Relaxed surfaces of KCo2N2 (I4/mcm)

Miller indices refer to the conventional cell with roughly a = 6.0 Å, c = 9.2 Å. A slab's termination, or an adsorbate's site, needn't be the most stable one. Unless it was free, the lattice is the bulk crystal's, which may come from another functional.

A (001) slab (12 Co, 6 K and 12 N atoms), relaxed in r2SCAN with the first 12 atoms held:
30
Lattice="6.012 0 0 0 6.012 0 0 0 29.5784" pbc="T T F"
K 0 0 12.453
K 3.006 3.006 12.453
Co 2.199 0.807 14.789
N 3.98 0.974 14.789
N 0.974 2.032 14.789
Co 5.205 2.199 14.789
Co 0.807 3.813 14.789
N 5.038 3.98 14.789
N 2.032 5.038 14.789
Co 3.813 5.205 14.789
K 0 0 17.126
K 3.006 3.006 17.126
K 0 0 8.122
Co 3.797 0.823 10.116
N 2.016 0.958 10.128
N 5.055 2.015 10.127
Co 0.823 2.215 10.115
Co 5.189 3.797 10.115
N 0.957 3.997 10.127
N 3.996 5.054 10.128
Co 2.215 5.189 10.116
Co 3.797 0.823 19.462
N 2.016 0.958 19.45
N 5.055 2.015 19.451
Co 0.823 2.215 19.463
Co 5.189 3.797 19.463
N 0.957 3.997 19.451
N 3.996 5.054 19.45
Co 2.215 5.189 19.462
K 0 0 21.457

A (001) slab (12 Co, 6 K and 12 N atoms), relaxed in r2SCAN with the first 10 atoms held:
30
Lattice="6.012 0 0 0 6.012 0 0 0 27.242" pbc="T T F"
Co 3.813 0.807 12.453
N 2.032 0.974 12.453
N 5.038 2.032 12.453
Co 0.807 2.199 12.453
Co 5.205 3.813 12.453
N 0.974 3.98 12.453
N 3.98 5.038 12.453
Co 2.199 5.205 12.453
K 0 0 14.789
K 3.006 3.006 14.789
Co 2.194 0.812 7.773
N 3.969 0.963 7.824
N 0.963 2.043 7.824
Co 5.2 2.194 7.773
Co 0.812 3.818 7.773
N 5.049 3.969 7.824
N 2.043 5.049 7.824
Co 3.818 5.2 7.773
K 0 0 10.066
K 3.006 3.006 10.066
Co 2.206 0.8 17.15
N 3.987 0.981 17.155
N 0.981 2.025 17.155
Co 5.212 2.206 17.15
Co 0.8 3.806 17.15
N 5.031 3.987 17.155
N 2.025 5.031 17.155
Co 3.806 5.212 17.15
K 0 0 19.199
K 3.006 3.006 19.199
